Relaxed crystal structures

Y6Pt13Al4 (Im-3m), relaxed in r2SCAN:
{"group": "Im-3m", "cell": {"a": 9.486}, "sites": [["Y", "12e", 0.3005, 0, 0], ["Pt", "2a", 0, 0, 0], ["Pt", "24h", 0, 0.3204, 0.3204], ["Al", "8c", 0.25, 0.25, 0.25]]}

YPd2Pt (P4/mmm), relaxed in r2SCAN:
{"group": "P4/mmm", "cell": {"a": 4.106, "c": 4.074}, "sites": [["Y", "1a", 0, 0, 0], ["Pt", "1c", 0.5, 0.5, 0], ["Pd", "2e", 0, 0.5, 0.5]]}

YPt2Au (P4/mmm), relaxed in r2SCAN:
{"group": "P4/mmm", "cell": {"a": 4.202, "c": 4.036}, "sites": [["Y", "1a", 0, 0, 0], ["Au", "1c", 0.5, 0.5, 0], ["Pt", "2e", 0, 0.5, 0.5]]}

Y2Pt5Au (Pbam), relaxed in r2SCAN:
{"group": "Pbam", "cell": {"a": 5.825, "b": 11.634, "c": 4.132}, "sites": [["Y", "4h", 0.2599, 0.1286, 0.5], ["Pt", "4h", 0.2537, 0.3759, 0.5], ["Pt", "4g", 0.008, 0.2511, 0], ["Pt", "2c", 0, 0.5, 0], ["Au", "2a", 0, 0, 0]]}

YPd2Pt (P42/mmc), relaxed in r2SCAN:
{"group": "P4_2/mmc", "cell": {"a": 4.082, "c": 8.253}, "sites": [["Y", "2e", 0, 0, 0.25], ["Pd", "2f", 0.5, 0.5, 0.25], ["Pt", "2c", 0, 0.5, 0], ["Pd", "2d", 0, 0.5, 0.5]]}

YPd2Pt (Cmcm), relaxed in r2SCAN:
{"group": "Cmcm", "cell": {"a": 5.86, "b": 10.093, "c": 4.701}, "sites": [["Y", "4c", 0, 0.3325, 0.25], ["Pt", "4c", 0, 0.8387, 0.25], ["Pd", "8g", 0.2416, 0.0803, 0.25]]}
